Relaxed structures: amorphous Si85Ca15 oxynitride with 52% N

A learned potential made each cell by melting and quenching, and DFT then relaxed it at 0 K.

A cell of the glass, with its volume free (Ca6N32O30Si36), relaxed in r2SCAN+rVV10:
104
Lattice="11.0558 0 0 0 11.0558 0 0 0 11.0558" pbc="T T T"
N 3.992 9.847 0.181
Si 9.255 8.181 0.423
Si 5.142 0.012 0.496
N 4.654 1.811 0.532
N 10.868 7.46 0.459
O 7.905 5.313 0.743
Si 2.391 10.163 0.656
O 4.716 7.281 0.806
N 2.084 3.436 0.875
Si 0.826 6.145 0.891
Si 0.36 8.99 0.946
O 7.442 2.609 0.976
N 2.147 0.638 1.35
Si 2.981 2.158 1.31
N 9.886 9.599 1.422
Si 6.137 1.951 1.674
N 8.307 7.599 1.744
O 10.813 5.225 1.821
N 1.806 9.069 1.834
N 6.203 0.245 1.871
N 1.956 6.4 2.078
Si 7.673 6.054 2.185
Si 5.185 7.453 2.346
O 6.007 8.838 2.448
Si 9.154 8.745 2.742
N 6.096 6.128 2.887
Si 2.349 7.775 2.853
O 5.648 2.676 2.975
Si 2.39 0.562 3.081
N 3.005 2.166 3.055
Ca 1.89 4.375 3.096
Si 6.62 10.149 3.103
Si 10.267 6.005 3.188
N 8.733 5.324 3.32
O 3.913 7.681 3.288
N 3.578 10.481 3.494
N 10.183 7.727 3.622
O 8.186 9.791 3.555
Si 4.337 2.786 3.959
N 4.016 4.406 4.235
O 1.302 11.051 4.22
Si 5.47 5.312 4.363
O 0.32 5.797 4.441
N 1.729 8.238 4.458
O 6.691 4.205 4.639
O 6.075 10.563 4.58
Si 2.397 9.793 4.675
Si 8.21 4.718 4.806
Si 4.529 11.01 4.838
Si 0.255 7.476 4.924
N 4.492 1.624 5.216
O 9.198 3.5 5.223
N 5.311 6.24 5.753
O 8.129 5.957 5.851
N 3.504 10.141 5.909
O 9.601 0.953 6.099
Ca 9.036 9.794 6.348
Si 8.99 2.393 6.406
Ca 3.363 5.127 6.462
N 10.748 7.734 6.455
O 2.358 2.801 6.586
Si 6.712 6.324 6.645
Si 3.819 2.155 6.708
O 7.405 2.44 6.788
O 4.833 3.409 7.121
Ca 0.642 1.4 7.39
N 7.031 7.72 7.503
Si 3.475 10.422 7.582
O 9.831 2.936 7.705
Si 6.38 3.327 7.685
Si 0.026 6.734 7.739
O 3.96 0.942 7.77
O 6.791 4.922 7.769
O 1.741 6.175 7.814
O 4.741 9.53 8.068
N 1.923 10.352 8.112
N 7.367 10.332 8.221
Si 6.244 8.94 8.31
N 10.118 5.614 8.496
N 10.31 10.362 8.552
N 6.15 2.21 9.017
Si 10.132 3.987 8.974
O 0.684 7.905 8.977
Si 0.726 9.664 8.992
Si 6.962 0.699 9.213
Ca 7.878 6.395 9.33
Si 1.936 6.789 9.349
Si 8.811 10.074 9.266
N 0.451 3.125 9.614
O 3.375 3.387 9.619
O 3.24 7.663 9.707
O 5.883 8.26 9.817
O 8.718 3.801 9.949
O 8.484 0.599 9.958
N 8.647 8.594 10.024
Si 4.93 3.019 10.121
Si 1.851 3.842 10.324
O 6.025 10.985 10.258
N 1.554 5.586 10.458
N 5.869 4.297 10.573
Si 4.479 8.257 10.608
N 1.008 9.959 10.689
Ca 10.644 1.122 10.779
Si 7.437 3.947 11.018

A cell of the glass, with its volume free (Ca6N30O27Si33), relaxed in r2SCAN+rVV10:
96
Lattice="10.5296 0 0 0 10.5296 0 0 0 10.5296" pbc="T T T"
O 2.016 4.237 0.023
Si 8.94 3.777 0.063
O 8.126 2.364 0.205
O 2.709 9.473 0.208
Si 1.157 2.918 0.391
N 7.981 5.145 0.518
O 3.576 6.093 0.791
Ca 9.724 0.531 1.031
Si 5.044 5.529 0.987
N 10.207 3.554 1.204
O 4.941 3.943 1.297
N 5.943 1.457 1.421
O 10.485 6.938 1.424
N 5.753 9.118 1.406
O 8.063 7.817 1.665
Si 2.61 9.443 1.83
N 1.552 2.171 1.905
Si 5.247 0.091 2.179
Si 7.552 5.173 2.21
N 6.032 6.2 2.236
Si 6.549 7.861 2.234
N 3.57 0.248 2.309
Si 5.647 2.905 2.349
Si 9.309 7.153 2.515
Si 0.389 3.202 2.707
O 7.098 3.665 2.687
O 3.012 8.153 2.715
N 1.169 10.131 2.701
Si 2.218 1.026 2.944
O 8.16 0.155 3.269
N 8.713 5.767 3.261
O 1.408 4.272 3.359
O 9.698 8.453 3.39
O 6.747 8.207 3.82
O 5.659 10.511 3.771
N 4.903 2.778 3.921
N 10.085 2.343 4.003
Si 0.378 9.306 4.013
Si 7.022 9.781 4.221
Si 8.801 1.211 4.349
O 3.101 6.164 4.254
Si 2.883 7.826 4.344
N 2.207 1.535 4.628
Si 2.023 5.005 4.649
Ca 5.446 6.181 4.824
N 1.318 8.24 4.93
O 7.606 2.087 5.029
N 10.063 0.045 5.14
Si 3.622 2.511 5.162
Ca 8.707 4.389 5.17
O 0.694 5.741 5.171
O 4.159 8.236 5.235
Si 0.587 1.6 5.367
Si 6.061 2.819 5.356
N 2.862 4.006 5.765
N 7.372 9.903 5.823
N 6.453 4.36 5.851
O 9.409 8.057 5.911
Si 0.174 7.053 6.002
N 4.823 1.883 6.294
Si 8.912 9.54 6.295
Ca 4.962 9.851 6.71
O 9.57 5.791 6.763
N 0.202 1.974 6.911
O 0.905 7.349 7.386
Si 2.792 4.345 7.549
O 1.193 4.227 7.88
O 9.142 9.764 7.896
Si 4.444 1.893 8.204
Ca 5.93 4.247 8.18
O 2.697 8.798 8.218
Si 0.255 2.948 8.297
Si 9.246 5.493 8.287
Ca 0.983 0.051 8.373
N 3.36 0.626 8.435
N 3.815 3.408 8.376
O 7.611 5.711 8.403
N 3.127 5.892 8.352
Si 2.148 7.29 8.367
N 9.443 3.915 8.924
N 5.973 1.951 8.97
N 5.11 9.188 9.152
Si 3.58 9.742 9.301
O 9.664 6.588 9.414
Si 8.652 9.279 9.447
N 0.668 1.957 9.646
N 7.484 8.01 9.707
Si 7.35 6.333 9.895
N 1.608 7.036 9.955
Si 2.588 5.668 10.098
O 5.75 5.933 10.084
N 10.156 9.137 10.213
Si 6.312 9.168 10.239
N 7.562 10.429 10.2
Si 6.788 1.469 10.318
Si 0.079 7.51 10.428

A cell of the glass, with its volume free (Ca6N30O29Si34), relaxed in r2SCAN+rVV10:
99
Lattice="10.5444 0 0 0 10.5444 0 0 0 10.5444" pbc="T T T"
Si 1.522 5.065 0.141
O 6.552 7.71 0.066
Si 5.155 8.612 0.134
Si 8.533 0.826 0.202
Si 5.884 1.154 0.216
N 4.463 2.116 0.322
O 2.653 3.903 0.453
N 9.32 7.623 0.509
O 7.872 9.915 0.575
O 0.747 0.209 1.251
Ca 6.593 5.437 1.344
O 0.462 4.94 1.414
N 4.412 8.325 1.567
N 8.942 1.54 1.727
N 6.149 1.327 1.987
Si 4.53 1.879 2.033
Si 9.456 7.358 2.134
Ca 2.344 9.269 2.076
O 3.22 0.844 2.305
Si 10.479 1.137 2.306
O 4.521 5.666 2.373
O 8.566 5.999 2.387
Si 7.585 1.963 2.818
N 0.968 2.476 2.79
Si 0.748 4.204 2.879
Si 4.509 7.309 2.872
N 7.47 3.649 3.004
N 0.474 7.528 3.025
N 3.893 2.965 3.193
N 2.164 5.016 3.343
O 8.856 8.482 3.324
Si 2.505 1.924 3.372
Si 3.839 4.647 3.542
N 0.076 10.478 3.496
Si 8.483 4.851 3.577
O 2.997 7.563 3.566
Si 1.714 6.602 3.821
Ca 6.62 9.546 3.84
Si 10.363 8.862 3.976
N 10.125 4.698 4.08
N 5.625 7.466 4.089
N 7.662 1.161 4.331
O 4.703 10.39 4.462
O 7.609 5.619 4.71
N 2.282 1.096 4.844
Si 0.745 0.405 4.968
N 4.59 4.957 5
Ca 6.251 3.341 5.287
Si 5.149 6.505 5.378
Si 3.729 0.431 5.531
N 1.388 6.404 5.473
N 0.707 9.272 5.49
O 10.236 1.431 5.567
Si 8.594 1.351 5.688
Si 0.009 5.345 5.713
O 7.768 8.331 5.904
Si 7.872 6.66 5.966
O 4.44 1.829 6.17
O 8.391 2.913 6.244
O 3.975 7.201 6.353
N 9.357 6.208 6.506
O 6.341 6.33 6.619
Si 2.48 6.686 6.721
N 0.439 4.067 6.776
N 3.203 9.906 6.822
N 8.462 0.184 7.02
Si 1.585 9.266 6.981
Si 7.601 9.218 7.324
O 5.956 9.456 7.384
Si 9.453 3.447 7.467
O 2.813 5.334 7.549
Si 4.436 2.197 7.755
O 5.84 3.081 7.917
N 1.762 7.79 7.866
O 0.722 10.335 7.877
Si 1.703 4.155 7.985
Si 4.481 9.704 8.01
Si 9.784 0.527 8.081
O 10.093 2.093 8.061
N 3.087 3.035 8.41
Ca 5.06 5.561 8.376
O 4.566 0.758 8.512
N 8.408 4.169 8.565
N 8.249 8.437 8.634
Ca 9.566 6.288 8.877
Si 7.07 3.382 9.155
N 4.121 8.411 9.227
N 0.802 4.692 9.269
Si 2.446 7.927 9.463
N 9.822 0.315 9.763
O 1.932 1.362 9.982
N 7.27 1.786 9.957
O 6.188 4.473 10.001
Si 3.005 2.573 10.087
Si 0.915 0.13 10.184
O 1.708 9.213 10.187
Si 8.082 8.474 10.3
O 2.242 6.621 10.464
O 5.512 10.164 10.452

A cell of the glass, with its volume free (Ca6N30O27Si33), relaxed in r2SCAN+rVV10:
96
Lattice="10.5463 0 0 0 10.5463 0 0 0 10.5463" pbc="T T T"
Si 4.369 6.319 0.259
N 3.986 0.175 0.378
O 2.732 6.15 0.425
O 1.593 3.258 0.595
N 4.711 7.959 0.611
N 5.831 2.412 0.755
N 0.92 0.718 0.885
N 6.588 10.128 1.008
Si 2.379 10.492 1.009
N 5.456 5.223 1.064
N 10.513 5.612 1.064
Si 5.376 0.852 1.172
Si 1.545 6.178 1.533
O 7.148 7.539 1.528
Si 0.809 2.203 1.59
Si 5.96 8.648 1.625
Si 5.249 3.563 1.808
Si 6.751 6.039 1.933
N 9.818 2.878 2.046
Si 9.632 4.623 2.242
O 1.493 7.671 2.22
O 3.732 3.308 2.289
N 7.975 4.926 2.32
O 2.665 10.286 2.61
O 2.04 5.16 2.658
O 5.009 0.657 2.757
N 5.226 8.677 3.246
N 1.466 2.492 3.264
O 6.026 3.477 3.259
Si 2.595 3.803 3.3
N 6.156 6.081 3.545
Si 4.082 9.99 3.475
Si 10.341 2.805 3.777
Si 1.562 8.093 3.784
N 10.136 4.528 3.922
Si 6.983 4.624 3.897
O 0.324 9.122 4.224
Si 5.464 7.352 4.343
O 2.841 8.9 4.399
N 1.396 6.65 4.678
O 9.339 7.053 4.687
Ca 1.624 0.564 4.771
O 4.122 0.317 4.914
N 3.075 4.354 4.881
N 9.991 1.697 4.998
Si 10.404 5.819 4.985
O 4.114 6.874 5.194
N 7.237 1.42 5.328
Si 9.814 8.477 5.337
Si 2.759 5.981 5.43
Si 5.598 0.851 5.528
N 7.421 4.355 5.487
O 6.441 7.659 5.601
N 8.536 9.558 5.552
Si 8.744 0.727 5.657
N 5.192 2.464 5.977
Si 3.829 3.399 6.091
Si 6.861 2.928 6.176
O 2.555 2.436 6.521
Si 7.185 8.831 6.487
N 10.413 5.413 6.605
N 5.845 10.015 6.558
O 0.219 8.175 6.673
Ca 3.236 8.714 6.677
Ca 9.821 3.307 7.025
O 4.323 4.576 7.149
O 1.836 10.52 7.122
N 2.384 6.395 7.168
O 9.045 0.903 7.347
Si 0.577 6.706 7.426
Ca 6.959 5.758 7.451
Si 2.55 1.283 7.7
N 7.789 7.878 7.715
N 7.462 2.953 7.836
O 4.097 1.067 8.117
Si 3.375 5.421 8.182
Si 5.218 10.341 8.154
Si 7.831 1.392 8.397
N 4.356 8.999 8.617
O 1.454 1.957 8.774
N 6.658 0.263 8.908
O 2.481 4.327 8.939
N 0.005 6.992 9.008
Si 8.667 7.61 9.122
O 4.491 6.055 9.168
O 10.424 4.091 9.324
Ca 0.223 10.08 9.445
Si 1.367 3.391 9.578
N 8.297 5.931 9.689
O 8.565 1.231 9.924
Si 9.954 5.665 9.938
N 8.791 9.035 10.02
Si 3.878 9.139 10.189
Si 7.668 10.243 10.225
Ca 7.64 3.525 10.451
O 2.214 9.154 10.504

A cell of the glass, with its volume free (Ca6N30O27Si33), relaxed in r2SCAN+rVV10:
96
Lattice="10.472 0 0 0 10.472 0 0 0 10.472" pbc="T T T"
O 2.938 1.507 0.103
N 8.899 4.271 0.073
Ca 5.257 10.072 0.15
O 2.813 6.112 0.3
Si 1.453 5.275 0.512
N 0.148 6.377 0.587
Si 3.245 7.716 0.629
N 9.516 0.029 0.707
Si 7.439 3.562 0.771
O 6.27 4.704 0.795
Ca 6.648 6.914 0.815
O 4.576 7.403 1.502
N 10.461 2.519 1.592
O 6.906 9.651 1.64
Si 3.021 1.182 1.727
N 1.8 8.201 1.718
Si 8.503 9.631 1.82
Ca 4.223 4.814 1.93
N 8.966 7.962 1.877
Si 10.29 0.872 2.008
O 1.576 4.637 2.04
Si 0.26 7.406 2.009
N 3.802 10.19 2.138
O 1.449 0.431 2.238
O 7.367 3.177 2.377
N 3.465 2.515 2.571
Si 0.46 3.673 2.802
Si 2.414 9.44 2.777
N 9.269 0.059 3.111
O 9.686 4.598 3.244
Si 8.771 7.516 3.551
N 0.037 7.437 3.711
Ca 5.91 10.189 3.72
Si 6.541 3.458 3.799
O 5.72 2.031 3.957
N 5.364 4.67 4.023
Si 4.086 2.132 4.074
O 0.963 2.949 4.133
N 7.94 6.21 4.262
N 7.765 8.652 4.435
N 2.174 9.19 4.487
Si 8.791 4.761 4.617
O 3.97 0.592 4.75
Si 8.846 10.063 4.733
N 7.746 3.482 5
Si 0.705 8.351 5.043
O 7.72 0.692 5.133
O 3.441 2.973 5.26
O 3.289 5.958 5.368
Si 4.862 5.372 5.481
Si 7.393 7.261 5.551
N 10.124 9.512 5.607
Si 2.728 10.455 5.611
Si 0.722 2.55 5.717
O 1.619 1.14 5.824
O 9.732 5.181 5.845
Si 8.085 2.088 6.052
N 5.856 6.729 6.11
N 9.728 2.11 6.222
N 0.956 7.183 6.303
Si 2.52 6.6 6.686
Si 3.193 3.373 6.787
N 1.48 3.682 6.813
Si 9.919 6.446 6.861
N 8.478 7.426 6.911
N 4.538 4.431 7.002
O 3.212 10.135 7.125
N 3.618 7.725 7.332
N 7.227 1.736 7.409
Ca 0.015 0.308 7.465
Si 5.239 7.347 7.629
O 3.193 2.214 7.947
O 2.299 5.677 8.051
Si 1.071 4.609 8.207
O 6.29 8.497 8.174
N 10.147 5.607 8.342
Si 2.864 8.963 8.288
Si 7.953 8.299 8.393
O 1.263 9.108 8.4
Si 5.098 4.665 8.607
Si 6.67 2.263 8.803
O 6.491 3.893 8.808
N 8.601 9.841 8.819
O 5.335 6.245 8.881
O 5.211 1.544 9.343
O 9.986 1.82 9.402
Si 3.776 2.302 9.431
N 8.32 7.184 9.647
O 4.068 3.898 9.692
Si 8.709 0.759 9.818
N 3.524 8.787 9.836
N 1.123 3.996 9.865
Si 9.318 5.847 9.857
Ca 10.406 8.629 9.981
N 7.503 1.947 10.323
Si 10.199 3.108 10.421

A cell of the glass, with its volume free (Ca6N32O30Si36), relaxed in r2SCAN+rVV10:
104
Lattice="10.9823 0 0 0 10.9823 0 0 0 10.9823" pbc="T T T"
O 3.334 6.468 0.058
N 8.974 6.856 0.237
O 8.232 2.592 0.277
N 10.321 9.423 0.281
O 0.804 6.59 0.501
Si 7.628 0.912 0.645
N 4.635 4.165 0.576
Si 3.062 3.322 0.718
Si 8.98 8.53 0.667
Si 10.502 0.042 0.801
N 6.092 0.553 0.928
Si 2.57 0.468 0.999
N 10.113 4.361 0.993
Si 10.284 5.99 1.016
Si 2.211 6.068 1.167
N 7.254 4.822 1.336
O 5.635 8.836 1.272
O 3.55 10.19 1.369
N 3.277 1.895 1.47
Si 8.651 3.748 1.451
O 2.133 4.476 1.529
N 9.017 0.447 1.616
N 0.981 0.276 1.749
Si 5.221 10.413 1.747
Si 5.688 4.306 1.931
O 8.671 8.472 2.308
O 10.36 6.467 2.601
O 2.606 6.764 2.592
N 8.754 2.928 2.92
O 6.024 3.03 2.93
O 4.717 5.064 3.027
Si 9.03 1.143 3.171
Ca 0.256 3.612 3.334
Si 9.616 7.675 3.404
N 5.04 10.611 3.4
Si 0.939 0.705 3.454
Ca 3.295 9.04 3.498
Si 3.616 6.038 3.745
Ca 4.033 1.892 3.779
O 1.855 1.975 3.816
Si 7.354 2.711 3.897
N 7.536 1.018 3.979
O 10.782 8.613 3.997
N 10.412 1.043 4.063
N 4.489 7.327 4.327
O 1.597 10.415 4.322
Si 6.208 0.076 4.522
O 2.579 5.016 4.615
O 8.846 6.942 4.62
Si 0.685 9.321 5.178
O 6.907 9.766 5.226
N 7.491 3.482 5.352
O 5.421 1.105 5.529
O 0.456 3.67 5.624
O 1.955 8.298 5.554
Si 6.551 4.631 5.888
Si 5.098 7.229 5.86
Si 1.695 4.592 6.016
N 6.609 6.279 5.963
Si 8.265 6.778 6.136
Ca 10.714 1.592 6.414
N 10.784 9.935 6.431
N 3.82 6.403 6.646
N 1.142 6.076 6.748
O 5.335 4.089 6.777
Si 6.87 9.313 6.777
Si 2.339 7.331 6.864
N 8.292 8.291 6.913
N 5.337 8.524 6.948
N 9.149 5.618 7.075
N 2.743 3.902 7.211
Si 4.077 4.977 7.393
Si 9.806 9.01 7.398
Ca 6.127 1.661 7.507
Si 10.708 6.155 7.649
N 6.922 10.49 7.942
O 3.849 10.579 7.952
O 10.656 7.734 8.111
O 1.537 1.393 8.224
N 2.681 8.218 8.243
Si 4.192 8.963 8.185
N 9.18 2.856 8.434
Si 9.128 4.54 8.521
O 4.02 2.005 8.683
O 9.459 9.869 8.725
Si 3.02 0.678 8.754
Si 3.107 3.423 8.826
O 10.625 5.167 8.958
N 4.198 4.784 9.063
Si 7.954 10.246 9.194
O 7.929 4.991 9.56
O 4.954 8.929 9.653
Si 1.175 1.691 9.882
Si 9.153 1.989 9.861
Ca 1.048 8.533 9.901
N 8.088 0.679 10.013
N 2.115 3.15 10.176
N 2.256 0.343 10.269
N 10.641 1.355 10.492
Si 4.621 5.55 10.52
O 7.563 9.005 10.502
N 6.036 6.612 10.62
Si 5.945 8.337 10.762
Si 7.577 5.84 10.921
